Relaxed structures: R-3m RbNdO2(10-14) on Pm-3m LaAlO3(100)

2 cells of RbNdO2(10-14) on 4 of LaAlO3(100), with [1-210] along [010]; the film is strained by +3.9% and −2.6% in the plane and +0.0% along its normal. The learned potential PET-MAD placed the film on the substrate, for up to three pairs of terminations. DFT then relaxed up to 6 Å on each side of the interface, with the rest of the substrate held and the rest of the film rigid, and the same atoms of each slab alone.

The interface (20 Al, 20 La, 14 Nd, 88 O and 14 Rb atoms), relaxed in r2SCAN+rVV10:
156
Lattice="7.5497 0 0 0 7.5497 0 0 0 50.4" pbc="T T F"
O 5.663 3.775 6.892
O 1.887 1.883 8.197
La 3.934 3.773 8.185
La 7.397 3.777 8.183
O 1.878 5.673 8.198
O 5.656 1.515 8.346
O 5.662 6.032 8.348
La 3.807 -0.001 8.465
La 7.521 7.549 8.466
O 5.663 3.773 9.977
Al 1.887 1.929 10.129
Al 1.886 5.62 10.129
O 1.889 0 10.164
O 0 1.873 10.178
O 3.774 1.874 10.182
Al 5.662 1.863 10.208
O 0 5.674 10.183
O 3.774 5.673 10.179
Al 5.662 5.685 10.208
O 1.887 3.775 10.263
O 5.662 7.548 10.469
La 0.033 0.003 12.101
La 3.739 0.002 12.1
O 1.886 1.855 12.077
O 5.664 2.01 12.079
La 0.015 3.777 12.07
La 3.756 3.777 12.069
O 5.661 5.537 12.079
O 1.888 5.694 12.078
O 1.887 0 13.966
O 5.662 0 13.966
O 0 1.887 13.966
Al 1.887 1.887 13.966
O 3.775 1.887 13.966
Al 5.662 1.887 13.966
O 1.887 3.775 13.966
O 5.662 3.775 13.966
O 0 5.662 13.966
Al 1.887 5.662 13.966
O 3.775 5.662 13.966
Al 5.662 5.662 13.966
La 0 0 15.854
La 3.775 0 15.854
O 1.887 1.887 15.854
O 5.662 1.887 15.854
La 0 3.775 15.854
La 3.775 3.775 15.854
O 1.887 5.662 15.854
O 5.662 5.662 15.854
O 1.887 0 17.741
O 5.662 0 17.741
O 0 1.887 17.741
Al 1.887 1.887 17.741
O 3.775 1.887 17.741
Al 5.662 1.887 17.741
O 1.887 3.775 17.741
O 5.662 3.775 17.741
O 0 5.662 17.741
Al 1.887 5.662 17.741
O 3.775 5.662 17.741
Al 5.662 5.662 17.741
La 0 0 19.628
La 3.775 0 19.628
O 1.887 1.887 19.628
O 5.662 1.887 19.628
La 0 3.775 19.628
La 3.775 3.775 19.628
O 1.887 5.662 19.628
O 5.662 5.662 19.628
O 5.659 3.771 21.434
Al 1.887 1.862 21.509
O 3.777 1.867 21.52
Al 5.662 1.903 21.546
O 7.547 1.873 21.52
O 1.89 3.771 21.53
Al 5.662 5.641 21.538
Al 1.887 5.683 21.506
O 3.777 5.678 21.514
O 7.547 5.672 21.513
O 1.885 7.549 21.472
O 5.665 -0.001 21.651
O 1.888 1.815 23.406
La 0.066 3.767 23.356
La 3.71 3.767 23.356
O 1.888 5.729 23.39
La 0.053 7.545 23.44
La 3.723 7.545 23.44
O 5.663 2.095 23.492
O 5.663 5.445 23.458
O 1.888 3.753 25.171
O 3.818 5.505 25.204
O 7.509 5.506 25.204
O 5.662 7.544 25.181
O 1.889 0.014 25.267
O 3.845 2.078 25.297
O 7.481 2.077 25.297
Al 1.888 5.656 25.341
Al 5.663 5.785 25.309
Al 5.663 1.74 25.398
Al 1.888 1.888 25.377
O 5.663 5.186 27.023
Nd 0.076 3.805 27.071
Nd 3.7 3.805 27.071
O 5.662 2.208 27.229
O 1.888 5.395 27.205
O 1.888 2.114 27.324
Rb 0.018 7.504 27.335
Rb 3.76 7.503 27.335
O 0.007 3.629 29.463
O 3.769 3.629 29.464
Nd 5.662 2.147 29.744
Nd 1.887 2.129 29.759
Rb 5.674 5.871 29.778
Rb 1.896 5.87 29.857
O 3.79 0.621 30.064
O 7.534 0.622 30.064
O 1.849 2.097 32.155
O 5.624 2.097 32.155
Nd 0.025 0.531 32.416
Nd 3.8 0.531 32.416
Rb 0.03 4.302 32.419
Rb 3.805 4.302 32.419
O 1.977 6.506 32.678
O 5.752 6.506 32.678
O 3.736 0.438 34.8
O 7.511 0.438 34.8
Rb 1.918 2.643 35.064
Rb 5.692 2.643 35.064
Nd 1.912 6.422 35.061
Nd 5.687 6.422 35.061
O 0.09 4.847 35.323
O 3.865 4.847 35.323
O 1.849 6.329 37.446
O 5.624 6.329 37.446
Rb 0.03 0.985 37.709
Rb 3.805 0.985 37.709
Nd 0.025 4.764 37.707
Nd 3.8 4.764 37.707
O 1.977 3.188 37.968
O 5.752 3.188 37.968
O 0.046 4.633 40.15
O 3.821 4.633 40.15
Rb 1.931 6.827 40.414
Rb 5.706 6.827 40.414
Nd 1.935 3.116 40.458
Nd 5.71 3.116 40.458
O 0.048 1.52 40.722
O 3.823 1.52 40.722
O 1.933 2.929 42.833
O 5.708 2.929 42.833
Nd 0.05 1.285 43.036
Nd 3.825 1.285 43.036
O 1.933 7.41 43.171
O 5.707 7.41 43.171
Rb 0.047 5.123 43.397
Rb 3.822 5.123 43.397

The strained slab of R-3m RbNdO2(10-14) alone (14 Nd, 28 O and 14 Rb atoms), relaxed in r2SCAN+rVV10:
56
Lattice="7.5497 0 0 0 7.5497 0 0 0 30.24" pbc="T T F"
Rb 0.004 7.505 6.919
Rb 3.779 7.504 6.92
O 1.89 5.186 7.127
O 5.665 5.186 7.127
Nd 0.003 3.778 7.309
Nd 3.778 3.777 7.309
O 1.889 2.163 7.441
O 5.664 2.163 7.441
O 0.003 3.574 9.552
O 3.778 3.574 9.552
Nd 1.89 1.989 9.792
Nd 5.665 1.989 9.792
Rb 1.898 5.836 9.845
Rb 5.673 5.835 9.845
O 0.002 0.505 10.073
O 3.777 0.505 10.073
O 1.848 1.96 12.212
O 5.623 1.96 12.212
Nd 0.024 0.395 12.473
Nd 3.799 0.395 12.473
Rb 0.03 4.166 12.476
Rb 3.805 4.166 12.476
O 1.977 6.369 12.735
O 5.752 6.369 12.735
O 3.736 0.302 14.857
O 7.511 0.302 14.857
Rb 1.917 2.507 15.121
Rb 5.692 2.507 15.121
Nd 1.912 6.286 15.118
Nd 5.687 6.286 15.118
O 0.09 4.711 15.38
O 3.864 4.711 15.38
O 1.848 6.193 17.502
O 5.623 6.193 17.502
Rb 0.03 0.849 17.766
Rb 3.805 0.849 17.766
Nd 0.024 4.627 17.764
Nd 3.799 4.627 17.764
O 1.977 3.052 18.025
O 5.752 3.052 18.025
O 0.045 4.496 20.206
O 3.82 4.496 20.206
Nd 1.935 2.98 20.515
Nd 5.709 2.98 20.515
Rb 1.931 6.69 20.471
Rb 5.706 6.69 20.471
O 0.048 1.384 20.779
O 3.822 1.384 20.779
O 1.933 2.792 22.889
O 5.708 2.792 22.889
Nd 0.05 1.148 23.093
Nd 3.825 1.148 23.093
O 1.932 7.273 23.228
O 5.707 7.273 23.228
Rb 0.047 4.986 23.454
Rb 3.822 4.986 23.454

The interface (20 Al, 20 La, 14 Nd, 88 O and 14 Rb atoms), relaxed in r2SCAN+rVV10:
156
Lattice="7.5497 0 0 0 7.5497 0 0 0 50.4" pbc="T T F"
O 0.111 2.016 7.144
O 3.663 2.019 7.142
O 0.109 5.532 7.143
O 3.662 5.53 7.143
Al 5.663 1.917 7.197
O 5.663 3.774 7.244
Al 5.663 5.633 7.197
O 5.662 7.549 7.155
Al 1.887 1.713 7.303
Al 1.886 5.838 7.303
O 1.888 0 7.433
La 3.849 0.001 9.024
La 7.475 0.002 9.023
O 5.661 1.831 9.04
O 1.887 2.134 9.047
La 3.841 3.777 9.018
La 7.483 3.776 9.018
O 1.887 5.41 9.046
O 5.661 5.715 9.04
O 1.886 7.548 10.812
Al 1.888 1.913 10.93
O 3.782 1.868 10.928
Al 5.662 1.879 10.948
O 7.543 1.874 10.928
O 5.661 3.774 10.898
Al 1.888 5.634 10.93
O 3.781 5.678 10.927
Al 5.662 5.668 10.948
O 7.543 5.672 10.927
O 5.666 7.549 10.957
O 1.892 3.774 11.064
La 0 0 12.81
La 3.775 0 12.81
O 1.887 1.887 12.81
O 5.662 1.887 12.81
La 0 3.775 12.81
La 3.775 3.775 12.81
O 1.887 5.662 12.81
O 5.662 5.662 12.81
O 1.887 0 14.698
O 5.662 0 14.698
O 0 1.887 14.698
Al 1.887 1.887 14.698
O 3.775 1.887 14.698
Al 5.662 1.887 14.698
O 1.887 3.775 14.698
O 5.662 3.775 14.698
O 0 5.662 14.698
Al 1.887 5.662 14.698
O 3.775 5.662 14.698
Al 5.662 5.662 14.698
La 0 0 16.585
La 3.775 0 16.585
O 1.887 1.887 16.585
O 5.662 1.887 16.585
La 0 3.775 16.585
La 3.775 3.775 16.585
O 1.887 5.662 16.585
O 5.662 5.662 16.585
O 1.887 0 18.473
O 5.662 0 18.473
O 0 1.887 18.473
Al 1.887 1.887 18.473
O 3.775 1.887 18.473
Al 5.662 1.887 18.473
O 1.887 3.775 18.473
O 5.662 3.775 18.473
O 0 5.662 18.473
Al 1.887 5.662 18.473
O 3.775 5.662 18.473
Al 5.662 5.662 18.473
La 3.792 0.001 20.352
La 7.533 0.001 20.352
O 5.662 1.841 20.371
O 1.887 1.991 20.365
La 0.003 3.772 20.364
La 3.773 3.772 20.363
O 1.887 5.553 20.373
O 5.662 5.707 20.377
O 1.889 7.541 21.996
Al 1.887 1.852 22.249
O 5.664 3.782 22.184
O 3.779 1.908 22.253
Al 5.662 1.911 22.289
O 7.546 1.905 22.252
O 3.78 5.647 22.306
Al 5.662 5.637 22.294
O 7.545 5.65 22.305
Al 1.887 5.692 22.266
O 5.661 7.539 22.329
O 1.886 3.781 22.415
La 0.025 0.01 24.085
La 3.75 0.01 24.084
O 1.887 1.543 24.112
La 0.048 3.751 24.141
La 3.726 3.752 24.141
O 5.662 1.978 24.239
O 1.887 6.025 24.174
O 5.662 5.549 24.332
O 1.887 3.784 25.389
O 0.019 7.207 26.422
O 3.757 7.207 26.422
Nd 1.888 5.609 26.724
Nd 5.663 5.76 26.854
Rb 1.89 1.795 26.988
Rb 5.664 1.921 26.986
O 3.966 4.189 27.097
O 7.358 4.188 27.098
O 1.888 5.598 29.139
O 5.663 5.696 29.245
Rb 0.037 0.306 29.501
Rb 3.76 0.307 29.503
Nd 3.782 4.114 29.464
Nd 7.541 4.114 29.464
O 1.887 2.579 29.756
O 5.661 2.568 29.76
O 3.733 4.057 31.868
O 7.508 4.057 31.868
Nd 1.909 2.491 32.13
Nd 5.684 2.491 32.13
Rb 1.915 6.262 32.132
Rb 5.689 6.262 32.132
O 0.087 0.916 32.391
O 3.862 0.916 32.391
O 1.846 2.398 34.514
O 5.62 2.398 34.514
Nd 0.022 0.833 34.775
Nd 3.797 0.833 34.775
Rb 0.027 4.603 34.778
Rb 3.802 4.603 34.778
O 1.974 6.807 35.037
O 5.749 6.807 35.037
O 3.733 0.739 37.159
O 7.508 0.739 37.159
Rb 1.915 2.945 37.423
Rb 5.689 2.945 37.423
Nd 1.909 6.724 37.42
Nd 5.684 6.724 37.42
O 0.087 5.148 37.682
O 3.862 5.148 37.682
O 1.93 6.593 39.863
O 5.705 6.593 39.863
Rb 0.041 1.237 40.127
Rb 3.816 1.237 40.127
Nd 0.044 5.076 40.172
Nd 3.819 5.076 40.172
O 1.932 3.48 40.436
O 5.707 3.48 40.436
O 0.043 4.888 42.546
O 3.818 4.888 42.546
Nd 1.935 3.245 42.75
Nd 5.71 3.245 42.75
O 0.042 1.82 42.885
O 3.817 1.82 42.885
Rb 1.931 7.083 43.11
Rb 5.706 7.083 43.11

The interface (20 Al, 20 La, 14 Nd, 88 O and 14 Rb atoms), relaxed in r2SCAN+rVV10:
156
Lattice="7.5497 0 0 0 7.5497 0 0 0 51.2" pbc="T T F"
O 5.934 1.886 6.669
O 5.935 5.662 6.669
La 7.214 0.001 6.88
La 7.213 3.775 6.879
O 1.81 0 8.36
O 1.813 3.774 8.362
O 0.097 1.887 8.515
Al 5.506 1.888 8.512
O 0.097 5.66 8.514
Al 5.505 5.664 8.512
O 5.719 0 8.653
Al 1.943 1.887 8.698
O 5.716 3.775 8.652
Al 1.943 5.662 8.698
O 3.734 1.888 8.754
O 3.733 5.665 8.752
La 3.81 0.002 10.444
La 3.811 3.779 10.442
La 7.515 0.005 10.478
O 1.842 1.884 10.499
O 5.708 1.887 10.465
La 7.513 3.778 10.477
O 1.843 5.661 10.499
O 5.706 5.66 10.465
O 1.887 0 12.364
O 5.662 0 12.364
O 0 1.887 12.364
Al 1.887 1.887 12.364
O 3.775 1.887 12.364
Al 5.662 1.887 12.364
O 1.887 3.775 12.364
O 5.662 3.775 12.364
O 0 5.662 12.364
Al 1.887 5.662 12.364
O 3.775 5.662 12.364
Al 5.662 5.662 12.364
La 0 0 14.251
La 3.775 0 14.251
O 1.887 1.887 14.251
O 5.662 1.887 14.251
La 0 3.775 14.251
La 3.775 3.775 14.251
O 1.887 5.662 14.251
O 5.662 5.662 14.251
O 1.887 0 16.138
O 5.662 0 16.138
O 0 1.887 16.138
Al 1.887 1.887 16.138
O 3.775 1.887 16.138
Al 5.662 1.887 16.138
O 1.887 3.775 16.138
O 5.662 3.775 16.138
O 0 5.662 16.138
Al 1.887 5.662 16.138
O 3.775 5.662 16.138
Al 5.662 5.662 16.138
La 0 0 18.026
La 3.775 0 18.026
O 1.887 1.887 18.026
O 5.662 1.887 18.026
La 0 3.775 18.026
La 3.775 3.775 18.026
O 1.887 5.662 18.026
O 5.662 5.662 18.026
O 1.918 0 19.932
O 5.626 0 19.903
O 0.007 1.857 19.919
Al 1.879 1.887 19.917
O 3.767 1.917 19.912
Al 5.671 1.887 19.904
O 1.861 3.775 19.934
O 5.687 3.775 19.906
O 3.767 5.634 19.912
O 0.007 5.693 19.919
Al 1.879 5.662 19.917
Al 5.671 5.662 19.904
La 3.723 0 21.781
O 1.91 1.887 21.833
O 5.645 1.886 21.774
La 3.72 3.775 21.78
O 1.91 5.664 21.833
O 5.646 5.664 21.774
La 0.058 0 21.868
La 0.055 3.775 21.867
Al 5.714 1.887 23.547
Al 5.714 5.663 23.547
O 1.915 0.001 23.626
O 7.502 1.892 23.642
O 1.922 3.775 23.624
O 7.502 5.659 23.643
O 3.874 1.885 23.747
O 3.874 5.666 23.746
Al 1.751 1.888 23.817
Al 1.752 5.662 23.816
O 5.632 0 23.894
O 5.624 3.775 23.889
La 3.605 0.001 25.382
La 3.605 3.776 25.382
O 2.128 1.89 25.692
O 2.128 5.663 25.691
Rb 6.981 1.94 26.872
Rb 6.99 5.716 26.855
O 4.062 0.005 27.642
O 4.062 3.778 27.642
Nd 2.557 1.89 28.216
Nd 2.558 5.665 28.217
O 1.11 0.005 28.383
O 1.11 3.78 28.383
O 2.496 1.893 30.492
O 2.497 5.668 30.493
Rb 4.842 0.017 30.578
Rb 4.842 3.792 30.578
Nd 0.896 0.005 30.767
Nd 0.896 3.78 30.767
O 6.988 1.893 31.041
O 6.989 5.668 31.042
O 0.874 3.74 33.149
O 0.874 7.514 33.149
Rb 3.08 1.921 33.413
Nd 6.859 1.916 33.411
Rb 3.08 5.696 33.413
Nd 6.859 5.69 33.411
O 5.284 0.093 33.672
O 5.284 3.868 33.672
O 6.765 1.852 35.795
O 6.765 5.627 35.795
Rb 1.421 0.034 36.059
Nd 5.2 0.028 36.056
Rb 1.421 3.808 36.059
Nd 5.2 3.803 36.056
O 3.625 1.981 36.318
O 3.625 5.756 36.318
O 5.107 3.74 38.44
O 5.107 7.514 38.44
Nd 3.541 1.916 38.701
Rb 7.312 1.921 38.704
Nd 3.541 5.69 38.701
Rb 7.312 5.696 38.704
O 1.966 0.093 38.963
O 1.966 3.868 38.963
O 3.41 1.937 41.144
O 3.41 5.711 41.144
Rb 5.604 0.047 41.408
Rb 5.604 3.822 41.408
Nd 1.894 0.051 41.453
Nd 1.894 3.826 41.453
O 0.298 1.939 41.717
O 0.298 5.713 41.717
O 1.706 0.049 43.827
O 1.706 3.824 43.827
Nd 0.062 1.941 44.031
Nd 0.062 5.716 44.031
O 6.187 0.048 44.166
O 6.187 3.823 44.166
Rb 3.9 1.938 44.391
Rb 3.9 5.713 44.391
